Relaxed point defects in CsSnI3 (Pnma)

Each is one defect in a periodic cell, named by the atoms that it adds and removes. Nearby atoms may have rearranged, and its site needn't be the most stable one. Unless it was free, the lattice is the bulk crystal's, which may come from another functional.

I in place of one Sn atom (Cs12I37Sn11, charge +1), relaxed in r2SCAN:
60
Lattice="10.611 0 0 0 14.3205 0 0 0 17.9463" pbc="T T T"
I 1.745 1.204 0.001
I 8.738 8.352 0.006
I 8.751 3.609 0.087
I 8.781 13.142 0.062
Sn 6.866 6.012 1.113
Sn 6.906 10.745 1.105
Sn 6.92 1.217 1.16
I 4.936 3.534 2.124
I 4.898 8.409 2.101
I 4.902 13.142 2.114
Cs 0.824 8.317 2.974
Cs 0.82 13.094 3.021
Cs 0.779 3.614 3.088
I 8.339 6.084 3.697
I 8.38 10.696 3.715
I 8.38 1.152 3.81
I 3.113 5.967 5.193
I 3.017 1.168 5.304
I 2.965 10.565 5.363
Cs 6.107 12.983 5.834
Cs 6.198 3.617 5.912
Cs 6.165 8.365 5.922
I 10.004 4.278 6.852
I 10.282 12.397 6.866
I 10.438 8.443 7.054
I 1.669 1.283 7.831
Sn 1.815 5.849 7.891
Sn 1.676 10.608 7.97
I 7.002 0.854 8.826
I 3.625 12.497 8.88
I 3.496 8.497 9.009
I 4.019 4.092 9.068
I 7.1 6.397 9.137
I 7.164 10.624 9.143
Sn 8.84 3.729 9.893
Sn 8.951 13.071 9.912
Sn 9.098 8.368 10.183
I 0.393 1.395 10.549
I 0.647 10.821 10.85
I 0.259 5.691 10.994
Cs 4.393 1.209 11.8
Cs 4.55 6.052 12.217
Cs 4.592 10.717 12.196
I 7.543 3.501 12.636
I 7.697 13.162 12.642
I 7.727 8.406 12.832
I 2.207 3.524 14.181
I 2.148 8.37 14.201
I 2.195 13.156 14.155
Cs 9.742 5.891 14.944
Cs 9.714 1.219 14.974
Cs 9.763 10.808 15.013
I 5.593 1.176 15.864
I 5.586 5.964 15.888
I 5.595 10.766 15.905
Sn 3.619 3.542 16.823
Sn 3.591 8.342 16.848
Sn 3.607 13.162 16.815
I 1.764 5.951 17.922
I 1.765 10.738 17.937

I in place of one Sn atom (Cs12I37Sn11, charge -1), relaxed in r2SCAN:
60
Lattice="10.611 0 0 0 14.3205 0 0 0 17.9463" pbc="T T T"
I 1.7 5.977 0.028
I 1.697 10.725 0.022
I 1.703 1.18 0.085
I 8.788 3.609 0.063
I 8.783 13.106 0.054
Sn 6.929 1.198 1.148
Sn 6.896 6.011 1.108
Sn 6.898 10.693 1.093
I 4.976 3.576 2.076
I 4.911 8.353 2.084
I 4.976 13.128 2.073
Cs 0.745 3.641 3.164
Cs 0.848 8.344 3.16
Cs 0.745 13.054 3.152
I 8.304 6.052 3.715
I 8.321 10.637 3.687
I 8.345 1.196 3.796
I 3.302 1.177 4.794
I 3.107 5.958 5.243
I 3.126 10.738 5.22
Cs 6.147 3.673 6.028
Cs 6.179 13.022 5.995
Cs 6.147 8.347 6.062
I 9.953 4.119 6.917
I 9.986 12.585 6.879
I 10.3 8.344 7.005
I 1.908 1.204 7.262
Sn 1.739 5.944 7.99
Sn 1.761 10.759 7.964
I 7.105 1.175 8.823
I 3.834 4.018 9.132
I 3.534 8.349 9.101
I 3.864 12.688 9.078
I 7.153 6.201 9.203
I 7.175 10.509 9.192
Sn 8.976 3.672 9.873
Sn 9.001 13.049 9.855
I 0.64 1.208 10.045
Sn 9.153 8.361 10.149
I 0.413 5.755 11.088
I 0.439 10.953 11.078
Cs 4.438 1.186 11.723
Cs 4.543 10.694 12.147
Cs 4.538 6.025 12.17
I 7.558 3.492 12.697
I 7.591 13.226 12.677
I 7.662 8.359 12.844
I 2.167 3.496 14.222
I 2.124 8.35 14.24
I 2.182 13.214 14.218
Cs 9.707 5.895 14.901
Cs 9.715 10.822 14.895
Cs 9.645 1.198 14.973
I 5.531 1.199 15.912
I 5.518 5.938 15.917
I 5.518 10.757 15.905
Sn 3.563 3.543 16.862
Sn 3.551 8.351 16.876
Sn 3.573 13.157 16.86
I 8.774 8.351 17.934

I in place of one Sn atom (Cs12I37Sn11, charge -3), relaxed in r2SCAN:
60
Lattice="10.611 0 0 0 14.3205 0 0 0 17.9463" pbc="T T T"
I 1.695 5.962 0.042
I 1.702 10.748 0.029
I 1.744 1.165 0.079
I 8.843 3.555 0.106
I 8.836 13.157 0.112
Sn 6.959 6.016 0.995
Sn 6.956 10.696 1.002
Sn 6.938 1.197 1.22
I 4.997 8.346 1.991
I 5.07 3.707 2.067
I 5.072 12.997 2.083
Cs 0.872 8.352 3.12
Cs 0.98 3.543 3.265
Cs 0.981 13.159 3.287
I 8.353 6.069 3.584
I 8.362 10.636 3.588
I 8.404 1.199 3.805
I 3.397 1.196 4.929
I 3.195 6.061 5.179
I 3.198 10.63 5.181
Cs 6.133 3.636 6.001
Cs 6.12 13.063 5.99
Cs 6.263 8.349 6.07
I 9.97 4.348 6.678
I 9.932 12.337 6.701
I 10.331 8.341 6.962
Sn 1.732 5.927 7.917
Sn 1.765 10.725 7.948
I 0.604 1.187 8.212
I 7.139 1.169 8.904
I 3.686 3.778 8.937
I 3.715 12.881 8.948
I 3.581 8.348 9.038
I 7.16 6.149 9.106
I 7.163 10.538 9.12
Sn 9.51 13.535 9.699
Sn 9.477 3.155 9.838
Sn 8.976 8.35 10.024
I 0.506 5.724 10.994
I 0.524 10.942 10.99
I 0.179 1.192 11.839
Cs 4.384 1.174 11.782
Cs 4.486 5.943 11.964
Cs 4.502 10.737 11.991
I 7.446 3.555 12.601
I 7.401 13.153 12.683
I 7.562 8.337 12.786
I 2.093 8.346 14.194
I 2.18 3.548 14.306
I 2.183 13.14 14.307
Cs 9.665 5.834 14.745
Cs 9.653 10.867 14.733
Cs 9.288 1.184 15.088
I 5.474 5.97 15.81
I 5.489 10.703 15.825
I 5.506 1.213 15.95
Sn 3.541 8.345 16.809
Sn 3.58 3.585 16.894
Sn 3.587 13.108 16.892
I 8.872 8.359 17.763

I in place of one Sn atom (Cs12I37Sn11, charge -2, atomic moments summing to 0.7 μB), relaxed in r2SCAN:
60
Lattice="10.611 0 0 0 14.3205 0 0 0 17.9463" pbc="T T T"
I 1.767 5.863 0.024
I 1.755 10.847 0.029
I 1.908 1.184 0.059
I 8.845 3.369 0.105
I 8.848 13.357 0.112
Sn 7.179 6.048 1.007
Sn 7.193 10.66 1
Sn 6.876 1.2 1.286
I 5.1 4.061 1.908
I 5.12 12.631 1.91
I 5.196 8.358 1.979
Cs 0.929 8.351 3.141
Cs 0.94 3.54 3.225
Cs 0.932 13.187 3.263
I 8.453 6 3.706
I 8.465 10.7 3.699
I 8.404 1.211 3.834
I 4.122 1.167 4.056
I 3.083 5.981 5.306
I 3.093 10.72 5.295
Cs 6.173 8.349 6.03
Cs 6.117 3.67 6.094
Cs 6.159 13.019 6.077
I 1.805 1.247 6.165
I 10.149 8.353 6.951
I 9.931 3.941 7.093
I 9.968 12.764 7.078
Sn 1.593 5.903 8.012
Sn 1.612 10.8 8.003
I 6.963 1.176 8.994
I 3.521 12.918 9.045
I 3.498 3.789 9.076
I 3.438 8.342 9.116
I 6.996 6.124 9.174
I 7.001 10.579 9.172
Sn 8.9 3.537 10.104
Sn 8.937 8.351 10.097
Sn 8.908 13.158 10.102
I 0.198 1.193 11.043
I 0.272 5.826 11.137
I 0.284 10.879 11.141
Cs 4.248 1.188 11.831
Cs 4.393 6.005 12.064
Cs 4.387 10.698 12.054
I 7.359 3.552 12.81
I 7.541 8.358 12.816
I 7.362 13.147 12.802
I 2.187 3.55 14.232
I 2.19 13.163 14.231
I 2.096 8.345 14.268
Cs 9.681 1.19 14.855
Cs 9.69 5.862 14.902
Cs 9.694 10.833 14.909
I 5.656 1.189 15.927
I 5.562 6.087 15.863
I 5.566 10.625 15.86
Sn 3.685 3.595 16.849
Sn 3.682 13.108 16.847
Sn 3.582 8.356 16.874
I 9.209 8.338 17.818

Cs in place of one I atom (Cs13I35Sn12, charge +2), relaxed in r2SCAN:
60
Lattice="10.611 0 0 0 14.3205 0 0 0 17.9463" pbc="T T T"
I 1.825 1.181 0.037
I 8.78 8.344 0.036
I 8.795 3.66 0.108
I 8.801 13.037 0.12
Sn 6.898 6.013 1.116
Sn 6.906 10.679 1.12
Sn 6.959 1.183 1.158
I 4.934 3.515 2.058
I 4.895 8.351 2.084
I 4.938 13.167 2.059
Cs 0.858 3.632 2.952
Cs 0.887 8.349 2.964
Cs 0.862 13.069 2.967
I 8.361 6.014 3.712
I 8.364 10.693 3.716
I 8.45 1.189 3.771
I 3.187 5.949 5.204
I 3.191 10.762 5.208
I 2.916 1.202 5.357
Cs 6.178 3.518 5.817
Cs 6.177 13.184 5.82
Cs 6.213 8.35 5.863
I 10.272 3.947 6.71
I 10.262 12.745 6.724
I 10.448 8.357 6.853
Sn 1.286 1.217 7.706
Sn 1.76 6.089 7.778
Sn 1.759 10.655 7.782
I 7.452 1.179 8.852
I 6.956 5.599 9.028
I 3.774 8.345 8.957
I 6.932 11.083 9.03
I 3.047 3.29 9.239
I 3.049 13.417 9.236
Sn 9.077 3.836 9.803
Sn 9.054 12.853 9.809
Sn 8.842 8.347 10.095
I 0.22 6.252 10.962
I 0.218 10.441 10.959
Cs 0.589 1.171 11.63
Cs 4.995 1.184 12.035
Cs 4.405 5.916 12.094
Cs 4.406 10.787 12.096
I 7.972 3.478 12.616
I 7.962 13.199 12.632
I 7.459 8.347 12.68
I 2.177 3.49 14.136
I 2.19 8.353 14.167
I 2.164 13.193 14.151
Cs 9.743 5.994 14.968
Cs 9.743 10.697 14.983
Cs 9.64 1.181 15.386
I 5.609 5.925 15.807
I 5.622 10.766 15.814
I 5.663 1.175 15.889
Sn 3.661 8.343 16.789
Sn 3.672 3.567 16.857
Sn 3.674 13.105 16.866
I 1.807 5.956 17.869
I 1.798 10.726 17.879

Cs in place of one I atom (Cs13I35Sn12, charge -2), loosely relaxed in r2SCAN:
60
Lattice="10.611 0 0 0 14.3205 0 0 0 17.9463" pbc="T T T"
I 1.847 5.999 0.019
I 1.913 1.189 0.113
I 8.882 13.099 0.142
I 8.865 3.623 0.196
Sn 6.98 10.659 1.017
Sn 6.935 6.03 1.065
Sn 6.966 1.183 1.221
I 4.955 8.371 2.021
I 5.052 12.977 1.982
I 5.046 3.642 2.068
Cs 0.956 13.048 3.058
Cs 0.913 3.471 3.184
Cs 0.861 8.246 3.187
I 8.31 10.585 3.623
I 8.246 6.078 3.678
I 8.306 1.129 3.818
I 3.249 1.046 4.852
I 3.007 5.828 5.228
I 2.998 10.606 5.203
Cs 5.977 8.351 5.993
Cs 5.929 12.96 5.96
Cs 5.745 3.487 6.1
I 9.873 12.638 6.424
I 9.461 3.998 6.514
I 10.16 8.293 7
Sn 0.806 2.172 7.822
Sn 1.464 10.421 8.01
Sn 1.825 4.869 8.248
I 7.28 0.97 8.686
I 3.382 8.377 8.949
Sn 10.043 14.055 8.912
I 6.751 6.243 8.964
I 6.985 10.747 9.003
I 2.873 13.461 9.291
Sn 9.099 3.616 9.56
I 3.929 3.304 9.735
Sn 8.699 8.471 9.956
I 0.268 5.857 10.919
I 0.342 10.458 10.983
Cs 0.968 1.456 11.799
Cs 4.283 10.755 11.772
Cs 5.375 0.774 12.08
Cs 4.479 6.122 12.065
I 8.044 3.37 12.726
I 8.505 13.422 12.657
I 7.403 8.47 12.787
I 2.171 8.371 14.2
I 2.278 13.207 14.179
I 2.195 3.692 14.338
Cs 9.675 6.035 14.806
Cs 9.775 10.743 14.827
Cs 9.737 1.248 15.401
I 5.576 10.814 15.714
I 5.61 5.914 15.79
I 5.647 1.194 15.923
Sn 3.661 8.376 16.784
Sn 3.73 13.098 16.846
Sn 3.71 3.626 16.947
I 8.917 8.308 17.892
I 1.818 10.699 17.881

Cs in place of one I atom (Cs13I35Sn12, charge +1, atomic moments summing to 0.5 μB), relaxed in r2SCAN:
60
Lattice="10.611 0 0 0 14.3205 0 0 0 17.9463" pbc="T T T"
I 1.84 1.168 0.042
I 8.802 8.356 0.026
I 8.858 3.662 0.103
I 8.856 13.031 0.114
Sn 6.941 6.009 1.123
Sn 6.94 10.689 1.125
Sn 7.017 1.194 1.174
I 4.979 3.525 2.043
I 4.974 13.189 2.04
I 4.934 8.346 2.072
Cs 0.904 3.611 2.982
Cs 0.887 8.357 3.003
Cs 0.885 13.09 3.031
I 8.365 6.002 3.727
I 8.366 10.706 3.733
I 8.421 1.213 3.809
I 3.143 5.995 5.201
I 3.121 10.733 5.226
I 2.923 1.215 5.352
Cs 6.061 13.17 5.813
Cs 6.09 3.578 5.932
Cs 6.183 8.375 5.923
I 10.267 3.847 6.672
I 10.179 12.921 6.749
I 10.382 8.343 6.88
Sn 1.259 1.352 7.82
Sn 1.718 6.077 7.83
Sn 1.658 10.704 7.86
I 7.18 1.098 8.829
I 6.882 6.008 8.907
I 3.572 8.432 8.959
I 6.946 11.036 8.974
I 3.235 3.346 9.148
I 3.123 13.394 9.253
Sn 9.098 3.433 9.654
Sn 8.975 12.959 9.757
Sn 8.811 8.193 10.043
I 0.188 6.041 10.879
I 0.221 10.565 10.924
Cs 0.754 1.085 11.748
Cs 4.486 5.904 12.003
Cs 4.442 10.802 12.044
Cs 4.972 1.218 12.123
I 8.034 3.371 12.593
I 7.471 8.313 12.703
I 7.895 13.203 12.654
I 2.239 8.344 14.144
I 2.205 3.51 14.16
I 2.221 13.142 14.201
Cs 9.753 5.973 14.893
Cs 9.756 10.696 14.899
Cs 9.652 1.181 15.378
I 5.631 5.872 15.807
I 5.644 10.78 15.819
I 5.668 1.192 15.939
Sn 3.69 8.337 16.765
Sn 3.683 3.58 16.871
Sn 3.698 13.097 16.886
I 1.827 5.988 17.874
I 1.829 10.7 17.878

Cs in place of one I atom (Cs13I35Sn12, charge -1, atomic moments summing to 0.5 μB), loosely relaxed in r2SCAN:
60
Lattice="10.611 0 0 0 14.3205 0 0 0 17.9463" pbc="T T T"
I 1.83 6.024 0.047
I 8.801 8.356 0.001
I 1.842 1.199 0.079
I 8.809 3.697 0.149
I 8.839 13.049 0.102
Sn 6.886 6.038 1.1
Sn 6.914 10.688 1.078
Sn 6.943 1.152 1.185
I 5.003 3.529 2.114
I 4.893 8.384 2.06
I 4.976 13.14 2.067
Cs 0.907 13.038 3.046
Cs 0.825 3.534 3.06
Cs 0.862 8.263 3.168
I 8.251 6.075 3.692
I 8.289 10.618 3.664
I 8.304 1.076 3.779
I 3.05 10.597 5.179
I 2.784 1.119 5.3
I 3.013 5.729 5.304
Cs 5.829 3.383 5.984
Cs 6.021 8.3 5.994
Cs 5.902 12.998 6.013
I 9.552 3.908 6.435
I 9.954 12.564 6.494
I 10.25 8.246 6.974
Sn 0.932 2.202 7.778
Sn 1.567 10.346 7.957
Sn 1.88 5.006 8.143
I 7.38 1.017 8.662
I 6.931 6.01 8.918
Sn 10.174 14.047 8.93
I 3.47 8.234 8.984
I 6.98 10.667 8.99
I 2.904 13.416 9.298
I 3.979 3.348 9.631
Sn 9.003 3.735 9.676
Sn 8.791 8.484 9.982
I 0.33 10.451 10.93
I 0.298 5.824 11.001
Cs 1.087 1.567 11.758
Cs 4.261 10.667 11.801
Cs 5.399 0.677 11.973
Cs 4.566 6.036 12.116
I 7.896 3.478 12.606
I 8.66 13.53 12.557
I 7.437 8.474 12.763
I 2.162 8.343 14.207
I 2.292 13.232 14.155
I 2.155 3.745 14.387
Cs 9.767 10.798 14.787
Cs 9.639 6.064 14.863
Cs 9.685 1.311 15.387
I 5.569 10.818 15.718
I 5.6 5.939 15.835
I 5.611 1.218 15.883
Sn 3.638 8.395 16.789
Sn 3.699 13.121 16.811
Sn 3.682 3.625 16.965
I 1.785 10.72 17.861

Cs in place of one Sn atom (Cs13I36Sn11, charge -1), loosely relaxed in r2SCAN:
60
Lattice="10.611 0 0 0 14.3205 0 0 0 17.9463" pbc="T T T"
I 8.866 3.52 0.005
I 1.785 5.938 -0.002
I 8.862 13.197 0.006
Sn 7.02 5.996 1.035
Sn 7.028 10.709 1.033
Sn 6.975 1.194 1.125
I 5.088 3.723 1.967
I 5.056 8.361 2.024
I 5.096 12.964 1.969
Cs 0.925 3.591 3.078
Cs 0.87 8.349 3.084
Cs 0.921 13.106 3.075
I 8.445 1.194 3.736
I 8.391 5.992 3.66
I 8.4 10.71 3.662
I 3.46 1.184 4.657
I 3.114 6.009 5.266
I 3.118 10.697 5.259
Cs 6.144 3.608 5.935
Cs 6.158 13.091 5.924
Cs 6.206 8.351 5.98
I 10.043 4.013 6.901
I 10.248 8.344 6.936
I 10.045 12.684 6.883
Cs 1.546 1.188 7.741
Sn 1.664 6.003 7.931
Sn 1.67 10.701 7.922
I 7.056 1.19 8.944
I 3.521 8.347 9.035
I 3.667 12.841 9.029
I 3.653 3.856 9.057
I 7.098 6.112 9.138
I 7.1 10.585 9.133
Sn 8.901 3.614 10.093
Sn 9.003 8.354 10.134
Sn 8.902 13.092 10.092
I 0.154 1.195 11.138
I 0.319 5.839 11.104
I 0.322 10.877 11.108
Cs 4.368 1.191 11.905
Cs 4.428 6.04 12.102
Cs 4.423 10.669 12.095
I 7.421 3.595 12.724
I 7.425 13.116 12.723
I 7.572 8.354 12.79
I 2.189 3.553 14.215
I 2.131 8.346 14.239
I 2.19 13.155 14.214
Cs 9.67 1.195 14.911
Cs 9.724 5.915 14.906
Cs 9.724 10.791 14.91
I 5.571 6.004 15.847
I 5.575 10.703 15.845
I 5.614 1.192 15.858
Sn 3.65 3.574 16.823
Sn 3.611 8.352 16.848
Sn 3.65 13.125 16.823
I 1.812 1.187 17.925
I 8.947 8.346 17.885
I 1.775 10.756 17.942

Sn in place of one I atom (Cs12I35Sn13, charge +1), relaxed in r2SCAN:
60
Lattice="10.611 0 0 0 14.3205 0 0 0 17.9463" pbc="T T T"
Sn 6.953 10.709 1.047
Sn 6.994 1.187 1.088
Sn 6.964 5.985 1.066
I 4.994 8.34 2.033
I 5.037 3.514 2.144
I 5.032 13.192 2.122
Cs 0.875 13.031 2.831
Cs 0.857 3.641 2.879
Cs 0.986 8.347 2.964
I 8.437 10.65 3.632
I 8.538 1.172 3.702
I 8.454 6.019 3.666
I 3.199 5.878 5.196
I 3.25 10.778 5.172
Cs 6.347 3.576 5.904
Cs 6.243 8.337 5.886
Cs 6.343 13.112 5.875
I 10.382 12.712 6.522
I 10.325 3.784 6.703
I 10.45 8.34 6.798
Sn 2.905 1.178 7.185
Sn 1.747 6.035 7.793
Sn 1.759 10.63 7.756
Sn 0.118 1.06 8.158
I 3.675 8.302 8.919
I 3.514 3.476 8.953
I 7.062 5.898 9
I 7.072 10.884 9.005
I 3.442 13.226 8.997
I 6.896 1.161 9.071
Sn 8.885 13.222 10.026
Sn 8.895 3.633 10.121
Sn 8.959 8.4 10.069
I 0.29 10.723 10.926
I 0.258 5.998 10.979
I 0.46 1.352 11.286
Cs 4.429 5.973 12.036
Cs 4.439 10.754 12.026
Cs 4.404 1.208 12.128
I 7.514 3.606 12.708
I 7.54 8.37 12.657
I 7.557 13.168 12.66
I 2.213 8.363 14.147
I 2.221 3.613 14.25
I 2.211 13.12 14.217
Cs 9.76 10.743 14.849
Cs 9.762 5.993 14.887
Cs 9.738 1.207 14.954
I 5.646 5.963 15.816
I 5.64 10.758 15.782
I 5.639 1.192 15.879
Sn 3.683 3.605 16.839
Sn 3.684 8.358 16.762
Sn 3.677 13.112 16.814
I 1.805 10.704 17.847
I 1.806 1.192 17.904
I 8.817 3.621 17.91
I 1.808 5.997 17.869
I 8.818 8.359 17.923
I 8.818 13.086 17.904

Sn in place of one I atom (Cs12I35Sn13, charge +3), loosely relaxed in r2SCAN:
60
Lattice="10.611 0 0 0 14.3205 0 0 0 17.9463" pbc="T T T"
I 8.854 3.599 0.086
I 8.84 8.404 0.067
I 8.786 13.145 0.061
Sn 7.012 1.299 1.092
Sn 7.011 10.676 1.088
Sn 6.944 5.983 1.156
I 4.797 13.168 1.85
I 4.95 3.609 2.044
I 4.973 8.332 2.052
Cs 0.892 3.567 2.967
Cs 0.885 8.394 2.957
Cs 0.787 13.158 3.033
I 8.403 1.222 3.77
I 8.436 5.975 3.769
I 8.406 10.759 3.752
I 3.124 5.977 5.169
I 3.175 10.798 5.154
I 2.972 1.182 5.486
Cs 6.148 3.574 5.809
Cs 6.202 8.352 5.767
Cs 6.233 13.172 5.796
I 10.309 3.613 6.805
I 10.414 8.491 6.852
I 10.399 13.008 7.101
Sn 1.782 10.591 7.716
Sn 1.781 6.072 7.758
Sn 1.49 1.539 7.92
I 3.721 8.197 8.886
I 7.103 1.167 8.991
I 3.509 3.65 8.965
I 6.86 10.833 8.964
I 7.136 5.765 9.055
I 3.525 13.212 9.477
Sn 8.517 13.064 9.94
Sn 8.83 8.275 10.057
Sn 9.059 3.823 10.169
Sn 0.977 13.445 10.853
I 0.254 6.172 11.036
I 0.429 10.569 11.008
Cs 4.72 1.454 12.184
Cs 4.342 6.003 12.166
Cs 4.511 10.631 12.215
I 7.673 3.753 12.735
I 7.546 8.315 12.674
I 7.504 13.14 12.729
I 1.987 13.368 13.633
I 2.106 3.554 14.148
I 2.145 8.42 14.229
Cs 9.785 6.033 15.046
Cs 9.676 10.759 15.021
Cs 9.619 1.259 15.101
I 5.654 1.26 15.924
I 5.601 5.983 15.884
I 5.659 10.729 15.925
Sn 3.605 3.621 16.808
Sn 3.64 8.353 16.854
Sn 3.696 13.148 17.003
I 1.773 1.154 17.894
I 1.778 5.976 17.932
I 1.778 10.825 17.903

Sn in place of one I atom (Cs12I35Sn13, charge -1), relaxed in r2SCAN:
60
Lattice="10.611 0 0 0 14.3205 0 0 0 17.9463" pbc="T T T"
I 2.003 10.765 0.03
I 8.786 13.063 0.013
I 1.765 5.975 0.051
I 8.94 8.681 0.135
Sn 2.041 1.023 0.35
Sn 6.899 10.697 0.911
Sn 7.036 1.331 0.961
Sn 7.12 5.951 1.002
I 4.43 13.981 1.845
I 5.192 3.765 2.008
I 5.123 8.113 1.996
Cs 0.953 8.381 3.013
Cs 0.904 3.602 3.096
Cs 0.73 13.005 3.093
I 8.356 1.173 3.728
I 8.25 10.765 3.715
I 8.495 5.986 3.755
I 3.18 10.742 5.23
I 3.104 1.217 5.33
I 3.162 5.977 5.265
Cs 6.23 3.589 5.896
Cs 6.236 8.337 5.904
Cs 6.168 13.152 5.92
I 10.372 8.364 6.827
I 10.333 3.592 6.894
I 10.321 13.099 6.917
Sn 1.651 1.211 7.916
Sn 1.684 5.979 7.877
Sn 1.693 10.72 7.871
I 7.03 1.174 8.969
I 3.524 3.587 8.993
I 7.013 5.968 8.963
I 3.532 8.348 9.002
I 7.046 10.727 8.963
I 3.506 13.125 9.01
Sn 8.906 3.583 10.046
Sn 8.917 8.321 10.03
Sn 8.904 13.109 10.051
I 0.21 1.215 11.03
I 0.273 5.94 11.024
I 0.271 10.709 10.986
Cs 4.378 1.197 12.091
Cs 4.382 10.724 12.113
Cs 4.367 5.883 12.175
I 7.528 8.306 12.625
I 7.496 3.595 12.662
I 7.457 13.069 12.665
I 2.002 13.167 14.03
I 2.193 8.311 14.2
I 2.033 3.406 14.302
Cs 9.629 1.114 14.835
Cs 9.784 10.722 14.896
Cs 9.766 5.956 14.96
I 5.851 1.343 15.805
I 5.888 10.365 15.801
I 5.891 6.113 15.898
Sn 3.495 13.357 16.701
Sn 3.766 8.26 16.812
Sn 3.556 3.279 16.985
I 9.154 3.431 17.933

Sn in place of one I atom (Cs12I35Sn13, charge -3), relaxed in r2SCAN:
60
Lattice="10.611 0 0 0 14.3205 0 0 0 17.9463" pbc="T T T"
I 1.767 1.193 0
I 1.75 5.948 0.018
I 1.749 10.745 0.014
Sn 6.998 1.196 1.132
Sn 7.026 5.956 1.063
Sn 7.032 10.75 1.059
I 5.066 8.359 2.031
I 5.105 3.658 2.052
I 5.115 13.042 2.051
Cs 0.893 8.345 3.097
Cs 1.002 3.515 3.21
Cs 1.008 13.184 3.201
I 8.44 1.19 3.728
I 8.445 5.947 3.688
I 8.446 10.75 3.685
I 3.408 1.185 4.936
I 3.104 5.999 5.219
I 3.107 10.696 5.209
Cs 6.129 8.349 5.948
Cs 6.177 13.09 6.043
Cs 6.17 3.605 6.054
I 10.195 8.338 6.837
I 10.226 3.612 6.903
I 10.222 13.075 6.885
Sn 1.569 10.8 7.942
Sn 1.564 5.898 7.954
Sn 1.383 1.189 8.397
I 6.895 1.179 8.913
I 7.013 6.166 8.927
I 7.035 10.528 8.919
I 3.548 12.951 8.939
I 3.542 3.735 8.953
I 3.406 8.352 8.974
Sn 8.856 8.344 9.922
Sn 9.196 3.126 10.217
Sn 9.195 13.54 10.209
I 0.398 5.887 11.012
I 0.394 10.799 11.009
Sn 0.473 1.171 11.129
Cs 4.464 1.184 11.899
Cs 4.471 5.966 11.92
Cs 4.476 10.727 11.911
I 7.494 8.348 12.721
I 7.396 3.553 12.862
I 7.398 13.136 12.857
I 2.22 3.559 14.237
I 2.208 8.352 14.215
I 2.231 13.142 14.234
Cs 9.716 5.925 14.742
Cs 9.722 10.77 14.744
Cs 9.659 1.185 14.763
I 5.561 1.194 15.918
I 5.563 6.001 15.874
I 5.564 10.706 15.875
Sn 3.629 3.579 16.838
Sn 3.633 13.121 16.838
Sn 3.609 8.35 16.85
I 8.91 8.343 17.844
I 8.871 3.56 17.933
I 8.882 13.155 17.933

Sn in place of one I atom (Cs12I35Sn13, charge +2, atomic moments summing to 0.5 μB), relaxed in r2SCAN:
60
Lattice="10.611 0 0 0 14.3205 0 0 0 17.9463" pbc="T T T"
I 8.854 3.6 0.087
I 8.856 8.424 0.07
I 8.79 13.142 0.065
Sn 7.024 1.311 1.08
Sn 7.022 10.675 1.086
Sn 6.941 6.002 1.161
I 4.789 13.188 1.832
I 4.986 3.637 2.042
I 5 8.335 2.085
Cs 0.906 3.595 2.974
Cs 0.92 8.407 3.014
Cs 0.8 13.129 3.062
I 8.389 1.192 3.758
I 8.43 5.984 3.753
I 8.38 10.75 3.76
I 3.129 5.982 5.227
I 3.164 10.807 5.259
I 3.021 1.19 5.385
Cs 6.183 3.536 5.861
Cs 6.197 8.327 5.876
Cs 6.282 13.144 5.995
I 10.295 3.605 6.727
I 10.347 8.408 6.839
I 10.308 12.922 6.936
Sn 1.484 1.544 7.8
Sn 1.724 6.105 7.822
Sn 1.622 10.624 7.783
I 3.459 3.533 8.938
I 3.636 8.202 8.939
I 7.349 1.16 9.047
I 6.873 10.703 9.005
I 7.093 5.554 9.057
I 3.274 13.197 9.437
Sn 8.958 12.87 10.036
Sn 9.077 3.693 10.145
Sn 8.814 8.3 10.117
Sn 1.024 0.12 10.815
I 0.185 10.432 10.986
I 0.274 6.143 11.055
Cs 4.799 1.349 12.101
Cs 4.353 5.962 12.111
Cs 4.498 10.72 12.168
I 7.709 3.69 12.742
I 7.469 8.293 12.73
I 7.661 13.138 12.716
I 1.869 13.408 13.445
I 2.147 3.54 14.146
I 2.191 8.434 14.224
Cs 9.7 10.758 14.938
Cs 9.796 6.043 14.985
Cs 9.636 1.242 15.092
I 5.63 1.266 15.928
I 5.567 5.984 15.892
I 5.631 10.75 15.934
Sn 3.596 3.63 16.798
Sn 3.638 8.387 16.857
Sn 3.668 13.175 17.006
I 1.763 1.169 17.918
I 1.762 6.001 17.928
I 1.779 10.834 17.912

Sn in place of one I atom (Cs12I35Sn13, charge -2, atomic moments summing to 0.6 μB), relaxed in r2SCAN:
60
Lattice="10.611 0 0 0 14.3205 0 0 0 17.9463" pbc="T T T"
I 8.882 3.547 0.003
I 8.886 13.156 0.003
Sn 7.002 1.193 1.135
Sn 7.03 5.957 1.069
Sn 7.034 10.742 1.067
I 5.085 3.66 2.037
I 5.064 8.357 2.03
I 5.091 13.04 2.031
Cs 0.897 8.347 3.082
Cs 0.995 3.516 3.182
Cs 0.998 13.18 3.173
I 8.422 1.19 3.749
I 8.443 5.948 3.704
I 8.44 10.748 3.705
I 3.391 1.18 4.964
I 3.091 5.999 5.246
I 3.096 10.714 5.249
Cs 6.148 3.612 6.003
Cs 6.137 8.344 5.951
Cs 6.158 13.092 6.009
I 10.222 3.576 6.921
I 10.226 8.35 6.869
I 10.224 13.103 6.901
Sn 1.559 5.907 7.944
Sn 1.567 10.784 7.939
Sn 1.462 1.167 8.221
I 7.019 10.547 8.943
I 6.966 1.22 8.983
I 3.515 3.659 8.978
I 7.049 6.124 8.96
I 3.397 8.348 8.988
I 3.52 13.055 8.981
Sn 8.847 8.352 9.969
Sn 9.154 3.066 10.227
Sn 9.1 13.549 10.17
I 0.337 5.841 11.005
I 0.351 10.886 11.015
Sn 0.543 1.149 11.053
Cs 4.442 5.965 11.93
Cs 4.453 10.733 11.931
Cs 4.461 1.194 11.997
I 7.477 8.344 12.715
I 7.444 3.54 12.76
I 7.438 13.163 12.783
I 2.214 3.568 14.228
I 2.195 8.35 14.196
I 2.218 13.133 14.218
Cs 9.694 1.186 14.831
Cs 9.722 5.938 14.781
Cs 9.716 10.764 14.78
I 5.591 1.192 15.906
I 5.585 5.986 15.856
I 5.583 10.717 15.859
Sn 3.642 3.585 16.842
Sn 3.62 8.348 16.826
Sn 3.644 13.115 16.839
I 1.791 1.19 17.939
I 1.767 5.952 17.943
I 8.912 8.341 17.87
I 1.768 10.741 17.942
